Relaxed structures: Pm-3m SrZrO3(110) on Pbcn MgTe2O5(110)

3 cells of SrZrO3(110) on 1 of MgTe2O5(110), with [1-10] along [001]; the film is strained by +3.2% and +1.5% in the plane and −1.4% along its normal. The learned potential PET-MAD placed the film on the substrate, for up to three pairs of terminations. DFT then relaxed up to 6 Å on each side of the interface, with the rest of the substrate held and the rest of the film rigid, and the same atoms of each slab alone.

The interface (16 Mg, 143 O, 21 Sr, 32 Te and 21 Zr atoms), relaxed in r2SCAN+rVV10:
233
Lattice="5.9394 0 0 0 12.8125 0 0 0 57.6" pbc="T T F"
O 5.033 2.162 6.733
O 4.38 5.747 6.696
O 3.872 8.57 6.732
O 4.528 12.153 6.698
Mg 4.424 3.891 7.297
Mg 4.486 10.297 7.298
Te 5.604 0.608 7.535
Te 3.306 7.014 7.537
O 2.667 3.514 8.099
O 0.304 9.923 8.1
O 5.152 4.279 9.119
O 3.75 10.682 9.117
O 4.622 0.672 9.24
O 4.297 7.09 9.237
Te 0.034 5.898 9.585
Te 2.935 12.303 9.585
Te 2.901 3.342 9.917
Te 0.069 9.751 9.918
O 1.518 1.948 10.139
O 1.449 8.354 10.141
O 1.851 4.83 10.424
O 1.12 11.24 10.422
O 5.618 5.855 11.419
O 3.293 12.257 11.418
Te 0.036 2.204 11.461
Te 2.933 8.611 11.461
O 0.307 0.555 12.281
O 2.661 6.961 12.28
Mg 1.485 5.295 12.401
Mg 1.485 11.702 12.401
O 1.09 3.225 12.655
O 1.88 9.631 12.655
O 4.059 1.948 12.82
O 4.85 8.354 12.82
Mg 4.455 6.284 13.075
Mg 4.455 12.69 13.075
O 3.265 4.608 13.233
O 5.644 11.014 13.233
Te 3.004 2.942 14.002
O 0.295 5.761 14.019
Te 5.905 9.349 14.002
O 2.674 12.167 14.019
O 4.85 0.397 15.095
O 4.059 6.804 15.095
O 4.455 3.219 15.353
O 4.455 9.625 15.353
Te 5.905 1.86 15.589
Te 3.004 8.267 15.589
Te 0.035 5.653 15.85
Te 2.935 12.06 15.85
O 1.485 4.295 16.086
O 1.485 10.701 16.086
O 1.88 0.71 16.344
O 1.09 7.117 16.344
O 5.644 1.753 17.42
Te 2.935 4.572 17.437
O 3.265 8.159 17.42
Te 0.035 10.978 17.437
O 2.674 2.906 18.206
O 0.295 9.312 18.206
Mg 1.485 1.23 18.364
Mg 1.485 7.636 18.364
O 1.88 5.566 18.619
O 1.09 11.972 18.619
O 4.85 4.289 18.784
O 4.059 10.695 18.784
Mg 4.455 2.218 19.038
Mg 4.455 8.625 19.038
O 3.265 0.542 19.196
O 5.644 6.949 19.196
O 0.295 1.695 19.982
Te 5.905 5.283 19.965
O 2.674 8.102 19.982
Te 3.004 11.69 19.965
O 4.059 2.738 21.058
O 4.85 9.145 21.058
O 4.455 5.56 21.316
O 4.455 11.966 21.316
Te 3.004 4.202 21.552
Te 5.905 10.608 21.552
Te 0.035 1.588 21.814
Te 2.935 7.994 21.814
O 1.485 0.23 22.049
O 1.485 6.636 22.049
O 1.09 3.051 22.307
O 1.88 9.457 22.307
Te 2.935 0.506 23.4
O 3.265 4.094 23.383
Te 0.035 6.913 23.4
O 5.644 10.5 23.383
O 0.295 5.247 24.169
O 2.674 11.653 24.169
Mg 1.485 3.571 24.328
Mg 1.485 9.977 24.328
O 1.88 1.501 24.582
O 1.09 7.907 24.582
O 4.85 0.224 24.747
O 4.059 6.63 24.747
Mg 4.499 10.989 24.966
Mg 4.41 4.567 25.058
O 3.333 9.331 25.096
O 5.636 2.904 25.171
Te 5.872 1.235 25.936
O 2.581 3.958 26.025
Te 3.145 7.704 25.96
O 0.523 10.499 26.03
O 4.661 5.204 27.001
O 4.348 11.472 27.033
O 4.689 8.004 27.116
O 4.328 1.563 27.175
Te 2.944 0.22 27.501
Te 5.924 6.437 27.544
Te 5.824 10.483 27.776
Te 2.69 3.685 27.863
O 1.833 1.945 27.965
O 1.132 4.636 28.343
O 0.842 11.889 28.583
O 2.54 9.789 29.031
O 5.476 6.551 29.333
O 3.431 12.786 29.255
Te 2.693 8.18 29.94
Te 5.817 1.147 30.118
Mg 0.116 4.802 30.18
Mg 2.299 11.48 30.186
O 0.384 2.863 30.577
O 1.239 0.215 31.127
O 4.118 8.686 31.058
O 1.452 8.747 31.286
O 1.464 5.542 31.359
O 4.673 0.942 31.627
O 4.576 4.962 31.59
O 2.971 11.281 32.141
Sr 5.716 7.114 32.301
Zr 2.873 5.118 32.638
Zr 2.78 0.777 32.727
O 2.656 2.747 32.914
Sr 5.714 3.153 32.944
Zr 2.901 9.269 32.863
Sr 5.655 11.57 32.886
O 3.076 7.171 33.212
O 4.585 9.569 33.925
O 1.243 0.412 34.045
O 4.131 0.39 34.221
O 1.313 4.96 34.187
O 1.508 9.606 34.241
O 4.183 4.763 34.35
Zr 5.749 0.73 35.629
O 5.872 2.801 35.578
Sr 2.706 3.091 35.58
Zr 5.76 5.08 35.569
O 5.791 7.182 35.596
Zr 5.797 9.32 35.618
Sr 2.756 6.96 35.66
Sr 2.689 11.518 35.733
O 5.822 11.414 35.826
O 1.326 0.735 37.046
O 4.295 0.735 37.046
O 1.326 5.005 37.046
O 4.295 5.005 37.046
O 1.326 9.276 37.046
O 4.295 9.276 37.046
Zr 2.811 0.735 38.49
O 2.811 2.87 38.49
Sr 5.78 2.87 38.49
Zr 2.811 5.005 38.49
O 2.811 7.141 38.49
Sr 5.78 7.141 38.49
Zr 2.811 9.276 38.49
O 2.811 11.412 38.49
Sr 5.78 11.412 38.49
O 1.326 0.735 39.933
O 4.295 0.735 39.933
O 1.326 5.005 39.933
O 4.295 5.005 39.933
O 1.326 9.276 39.933
O 4.295 9.276 39.933
Zr 5.78 0.735 41.377
Sr 2.811 2.87 41.377
O 5.78 2.87 41.377
Zr 5.78 5.005 41.377
Sr 2.811 7.141 41.377
O 5.78 7.141 41.377
Zr 5.78 9.276 41.377
Sr 2.811 11.412 41.377
O 5.78 11.412 41.377
O 1.326 0.735 42.821
O 4.295 0.735 42.821
O 1.326 5.005 42.821
O 4.295 5.005 42.821
O 1.326 9.276 42.821
O 4.295 9.276 42.821
Zr 2.811 0.735 44.264
O 2.811 2.87 44.264
Sr 5.78 2.87 44.264
Zr 2.811 5.005 44.264
O 2.811 7.141 44.264
Sr 5.78 7.141 44.264
Zr 2.811 9.276 44.264
O 2.811 11.412 44.264
Sr 5.78 11.412 44.264
O 1.326 0.735 45.708
O 4.295 0.735 45.708
O 1.326 5.005 45.708
O 4.295 5.005 45.708
O 1.326 9.276 45.708
O 4.295 9.276 45.708
Sr 2.989 2.871 47.028
Sr 2.989 7.142 47.028
Sr 2.989 11.413 47.028
Zr 5.803 0.737 47.193
O 5.685 2.872 47.16
Zr 5.803 5.008 47.193
O 5.685 7.142 47.16
Zr 5.803 9.279 47.193
O 5.685 11.413 47.16
O 3.88 0.734 48.219
O 3.88 5.005 48.219
O 3.88 9.276 48.219
O 0.925 0.736 48.915
O 0.925 5.007 48.915
O 0.925 9.278 48.915
Zr 2.982 0.735 49.948
Zr 2.982 5.006 49.948
Zr 2.982 9.277 49.948
O 2.593 2.872 50.002
Sr 5.838 2.875 50.032
O 2.593 7.142 50.002
Sr 5.838 7.146 50.032
O 2.593 11.413 50.002
Sr 5.838 11.416 50.032
O 4.641 0.734 50.909
O 4.641 5.005 50.909
O 4.641 9.276 50.909

The strained slab of Pm-3m SrZrO3(110) alone (63 O, 21 Sr and 21 Zr atoms), relaxed in r2SCAN+rVV10:
105
Lattice="5.9394 0 0 0 12.8125 0 0 0 33.6" pbc="T T F"
O 4.63 0.722 7.267
O 4.63 4.993 7.267
O 4.63 9.264 7.267
Sr 5.84 2.858 8.149
Sr 5.841 7.128 8.148
Sr 5.84 11.399 8.15
Zr 2.98 0.722 8.237
O 2.595 2.858 8.195
Zr 2.98 4.993 8.236
O 2.593 7.128 8.191
Zr 2.98 9.263 8.237
O 2.597 11.399 8.196
O 0.935 0.722 9.266
O 0.935 4.993 9.267
O 0.935 9.263 9.266
O 3.894 0.723 9.957
O 3.894 4.995 9.957
O 3.894 9.26 9.957
Zr 5.809 0.722 10.991
O 5.699 2.857 11.008
Zr 5.809 4.993 10.991
O 5.701 7.128 11.011
Zr 5.809 9.263 10.991
O 5.699 11.399 11.008
Sr 2.986 2.858 11.144
Sr 2.985 7.128 11.145
Sr 2.986 11.399 11.142
O 1.33 0.721 12.469
O 4.3 0.721 12.469
O 1.33 4.992 12.469
O 4.3 4.992 12.469
O 1.33 9.263 12.469
O 4.3 9.263 12.469
Zr 2.815 0.721 13.913
O 2.815 2.857 13.913
Sr 5.785 2.857 13.913
Zr 2.815 4.992 13.913
O 2.815 7.127 13.913
Sr 5.785 7.127 13.913
Zr 2.815 9.263 13.913
O 2.815 11.398 13.913
Sr 5.785 11.398 13.913
O 1.33 0.721 15.357
O 4.3 0.721 15.357
O 1.33 4.992 15.357
O 4.3 4.992 15.357
O 1.33 9.263 15.357
O 4.3 9.263 15.357
Zr 5.785 0.721 16.8
Sr 2.815 2.857 16.8
O 5.785 2.857 16.8
Zr 5.785 4.992 16.8
Sr 2.815 7.127 16.8
O 5.785 7.127 16.8
Zr 5.785 9.263 16.8
Sr 2.815 11.398 16.8
O 5.785 11.398 16.8
O 1.33 0.721 18.244
O 4.3 0.721 18.244
O 1.33 4.992 18.244
O 4.3 4.992 18.244
O 1.33 9.263 18.244
O 4.3 9.263 18.244
Zr 2.815 0.721 19.688
O 2.815 2.857 19.688
Sr 5.785 2.857 19.688
Zr 2.815 4.992 19.688
O 2.815 7.127 19.688
Sr 5.785 7.127 19.688
Zr 2.815 9.263 19.688
O 2.815 11.398 19.688
Sr 5.785 11.398 19.688
O 1.33 0.721 21.131
O 4.3 0.721 21.131
O 1.33 4.992 21.131
O 4.3 4.992 21.131
O 1.33 9.263 21.131
O 4.3 9.263 21.131
Sr 2.993 2.858 22.451
Sr 2.993 7.129 22.451
Sr 2.993 11.4 22.451
Zr 5.808 0.724 22.616
O 5.69 2.858 22.583
Zr 5.808 4.995 22.616
O 5.69 7.129 22.583
Zr 5.808 9.265 22.616
O 5.69 11.4 22.583
O 3.885 0.721 23.642
O 3.885 4.992 23.642
O 3.885 9.263 23.642
O 0.93 0.723 24.338
O 0.93 4.994 24.338
O 0.93 9.264 24.338
Zr 2.987 0.722 25.371
O 2.597 2.858 25.425
Zr 2.987 4.993 25.371
O 2.597 7.129 25.425
Zr 2.987 9.264 25.371
O 2.597 11.4 25.425
Sr 5.843 2.861 25.455
Sr 5.843 7.132 25.455
Sr 5.843 11.403 25.455
O 4.646 0.721 26.332
O 4.646 4.992 26.332
O 4.646 9.262 26.332
